Relaxed structures: I41/a SrMoO4(001) on Cmcm Ta3N5(110)

2 cells of SrMoO4(001) on 1 of Ta3N5(110), with [100] along [1-10]; the film is strained by +1.5% and −4.7% in the plane and +1.9% along its normal. The learned potential PET-MAD placed the film on the substrate, for up to three pairs of terminations. DFT then relaxed up to 6 Å on each side of the interface, with the rest of the substrate held and the rest of the film rigid, and the same atoms of each slab alone.

The interface (14 Mo, 70 N, 56 O, 14 Sr and 42 Ta atoms), relaxed in r2SCAN+rVV10:
196
Lattice="5.4743 0 0 0 10.272 0 0 0 60.48" pbc="T T F"
N 0.017 5.902 7.443
N 0.022 9.509 7.445
N 0.725 2.568 7.747
Ta 0.86 7.705 7.979
Ta 1.366 0.642 8.164
Ta 1.364 4.5 8.164
N 2.422 6.398 8.286
N 2.427 9.009 8.282
N 3.302 1.212 8.646
N 3.303 3.927 8.641
Ta 4.069 5.758 8.922
Ta 4.071 9.65 8.924
Ta 4.644 2.568 9.199
N 5.16 7.705 9.47
N 0.367 0.751 9.732
N 0.366 4.384 9.731
N 3.914 5.898 11.037
N 3.913 9.512 11.037
N 4.569 2.568 11.293
Ta 4.955 7.702 11.496
Ta 0.092 0.607 11.724
Ta 0.092 4.526 11.724
N 0.919 6.36 12.077
N 0.922 9.046 12.078
N 1.83 1.224 12.344
N 1.83 3.912 12.344
Ta 2.659 5.753 12.658
Ta 2.659 9.655 12.658
Ta 3.265 2.568 12.887
N 3.649 7.704 13.033
N 4.333 0.757 13.291
N 4.333 4.379 13.291
N 2.53 5.893 14.68
N 2.53 9.515 14.68
N 3.214 2.568 14.939
Ta 3.597 7.704 15.084
Ta 4.203 0.617 15.313
Ta 4.203 4.519 15.313
N 5.033 6.36 15.627
N 5.033 9.048 15.627
N 0.459 1.224 15.968
N 0.459 3.912 15.968
Ta 1.289 5.753 16.282
Ta 1.289 9.655 16.282
Ta 1.895 2.568 16.511
N 2.278 7.704 16.656
N 2.962 0.757 16.915
N 2.962 4.379 16.915
N 1.159 5.893 18.303
N 1.159 9.515 18.303
N 1.843 2.568 18.562
Ta 2.226 7.704 18.707
Ta 2.832 0.617 18.937
Ta 2.832 4.519 18.937
N 3.662 6.36 19.25
N 3.662 9.048 19.25
N 4.563 1.224 19.591
N 4.563 3.912 19.591
Ta 5.392 5.753 19.905
Ta 5.392 9.655 19.905
Ta 0.524 2.568 20.134
N 0.907 7.704 20.279
N 1.591 0.757 20.538
N 1.591 4.379 20.538
N 5.263 5.893 21.927
N 5.263 9.515 21.927
N 0.472 2.568 22.186
Ta 0.856 7.704 22.331
Ta 1.462 0.617 22.56
Ta 1.462 4.519 22.56
N 2.291 6.36 22.874
N 2.291 9.048 22.874
N 3.192 1.224 23.215
N 3.192 3.912 23.215
Ta 4.021 5.753 23.528
Ta 4.021 9.655 23.528
Ta 4.627 2.568 23.758
N 5.011 7.704 23.903
N 0.221 0.757 24.162
N 0.221 4.379 24.162
N 3.892 5.893 25.55
N 3.892 9.515 25.55
N 4.576 2.568 25.809
Ta 4.959 7.704 25.954
Ta 0.091 0.617 26.183
Ta 0.091 4.519 26.183
N 0.912 6.361 26.506
N 0.921 9.049 26.491
N 1.825 1.224 26.805
N 1.827 3.913 26.802
Ta 2.644 5.744 27.149
Ta 2.653 9.663 27.134
Ta 3.256 2.558 27.357
N 3.62 7.708 27.531
N 4.33 0.775 27.802
N 4.329 4.364 27.786
N 2.472 9.57 29.15
N 2.505 5.846 29.155
N 3.098 2.566 29.397
Ta 3.522 7.682 29.582
Ta 4.217 4.498 29.803
Ta 4.157 0.596 29.869
N 5.001 9.042 30.075
N 4.922 6.337 30.294
N 0.45 3.877 30.364
N 0.325 1.21 30.715
Ta 1.314 9.559 30.73
Ta 1.286 5.794 30.768
Ta 1.886 2.461 30.94
N 2.056 7.703 30.963
N 2.905 0.764 31.433
N 2.901 4.319 31.4
O 1.259 5.61 32.724
O 0.918 9.547 32.844
O 1.594 2.677 33.176
Mo 2.581 4.208 33.328
O 3.546 8.311 33.271
Sr 4.774 1.264 33.503
O 4.271 3.692 33.466
Mo 2.179 9.03 34.043
Sr 4.945 6.419 34.077
O 2.696 5.215 34.814
O 2.814 0.195 34.867
O 1.349 7.863 35.083
O 0.126 0.051 35.916
O 4.151 2.576 36.031
O 4.092 7.815 36.025
O 0.079 5.092 36.054
Sr 2.157 1.291 36.997
Sr 2.136 6.402 36.962
Mo 4.912 9.066 36.965
Mo 4.835 3.832 37.051
O 0.73 8.325 37.931
O 0.719 3.115 37.957
O 3.533 4.578 38.003
O 3.634 9.791 37.965
O 0.697 0.583 39.002
O 3.582 2.032 39.002
O 0.697 5.719 39.002
O 3.582 7.168 39.002
Mo 4.876 1.307 39.978
Sr 2.138 3.874 40
Mo 4.876 6.443 39.978
Sr 2.138 9.011 40
O 4.113 0.07 40.987
O 0.165 2.541 40.99
O 4.113 5.206 40.987
O 0.165 7.677 40.99
O 1.375 0.072 42.036
O 2.904 2.542 42.036
O 1.375 5.208 42.036
O 2.904 7.678 42.036
Mo 2.138 1.308 43.046
Sr 4.876 3.875 43.025
Mo 2.138 6.444 43.046
Sr 4.876 9.011 43.025
O 3.431 0.581 44.023
O 0.844 2.032 44.023
O 3.431 5.717 44.023
O 0.844 7.168 44.023
O 3.434 3.151 45.059
O 0.845 4.6 45.059
O 3.434 8.287 45.059
O 0.845 9.736 45.059
Mo 2.139 3.875 46.035
Mo 2.139 9.011 46.035
Sr 4.875 1.307 46.056
Sr 4.875 6.442 46.056
O 1.376 2.638 47.043
O 2.902 5.109 47.046
O 1.376 7.774 47.043
O 2.902 10.245 47.046
O 4.114 2.641 48.108
O 0.161 5.109 48.11
O 4.114 7.777 48.108
O 0.161 10.245 48.11
Sr 2.137 1.306 49.078
Mo 4.874 3.875 49.119
Sr 2.137 6.442 49.078
Mo 4.874 9.011 49.119
O 0.683 3.095 50.069
O 3.589 4.654 50.071
O 0.683 8.231 50.069
O 3.589 9.79 50.071
O 0.702 0.484 51.103
O 3.576 2.129 51.094
O 0.702 5.62 51.103
O 3.576 7.265 51.094
Mo 4.874 1.307 52.022
Mo 4.874 6.443 52.022
Sr 2.136 3.873 52.064
Sr 2.136 9.008 52.064
O 4.039 0.137 53.023
O 0.23 2.48 53.024
O 4.039 5.272 53.023
O 0.23 7.616 53.024

The strained slab of I41/a SrMoO4(001) alone (14 Mo, 56 O and 14 Sr atoms), relaxed in r2SCAN+rVV10:
84
Lattice="5.4743 0 0 0 10.272 0 0 0 33.6" pbc="T T F"
O 3.318 3.072 6.799
O 0.919 4.673 6.8
O 3.319 8.209 6.799
O 0.919 9.809 6.8
Sr 4.858 1.306 7.777
Mo 2.12 3.873 7.796
Sr 4.858 6.442 7.777
Mo 2.12 9.009 7.795
O 2.958 0.004 8.742
O 1.282 2.608 8.745
O 2.959 5.139 8.742
O 1.283 7.744 8.745
O 4.079 2.627 9.785
O 0.163 5.12 9.786
O 4.079 7.763 9.785
O 0.163 10.256 9.786
Sr 2.122 1.304 10.763
Mo 4.859 3.873 10.776
Sr 2.122 6.44 10.763
Mo 4.859 9.009 10.776
O 0.66 3.133 11.757
O 3.582 4.611 11.757
O 0.66 8.269 11.757
O 3.582 9.747 11.757
O 0.679 0.579 12.796
O 3.564 2.028 12.796
O 0.679 5.715 12.796
O 3.564 7.164 12.796
Mo 4.858 1.302 13.772
Sr 2.12 3.87 13.793
Mo 4.858 6.439 13.772
Sr 2.12 9.006 13.793
O 4.095 0.066 14.78
O 0.147 2.537 14.783
O 4.095 5.202 14.78
O 0.147 7.673 14.783
O 1.357 0.068 15.829
O 2.886 2.537 15.829
O 1.357 5.204 15.829
O 2.886 7.673 15.829
Mo 2.12 1.304 16.839
Sr 4.858 3.871 16.819
Mo 2.12 6.439 16.839
Sr 4.858 9.007 16.819
O 3.413 0.577 17.816
O 0.826 2.028 17.816
O 3.413 5.713 17.816
O 0.826 7.164 17.816
O 3.416 3.147 18.852
O 0.827 4.596 18.852
O 3.416 8.283 18.852
O 0.827 9.732 18.852
Sr 4.857 1.302 19.85
Mo 2.121 3.87 19.828
Sr 4.857 6.438 19.85
Mo 2.121 9.007 19.828
O 1.357 2.634 20.837
O 2.884 5.105 20.84
O 1.357 7.77 20.837
O 2.884 10.241 20.84
O 4.096 2.637 21.901
O 0.143 5.105 21.903
O 4.096 7.773 21.901
O 0.143 10.241 21.903
Sr 2.119 1.302 22.872
Mo 4.856 3.871 22.912
Sr 2.119 6.438 22.872
Mo 4.856 9.007 22.912
O 0.665 3.091 23.862
O 3.571 4.649 23.864
O 0.665 8.227 23.862
O 3.571 9.785 23.864
O 0.684 0.48 24.896
O 3.558 2.125 24.888
O 0.684 5.616 24.896
O 3.558 7.261 24.888
Mo 4.856 1.303 25.816
Mo 4.856 6.439 25.816
Sr 2.118 3.868 25.857
Sr 2.118 9.004 25.857
O 4.021 0.132 26.816
O 0.211 2.476 26.817
O 4.021 5.268 26.816
O 0.211 7.612 26.817
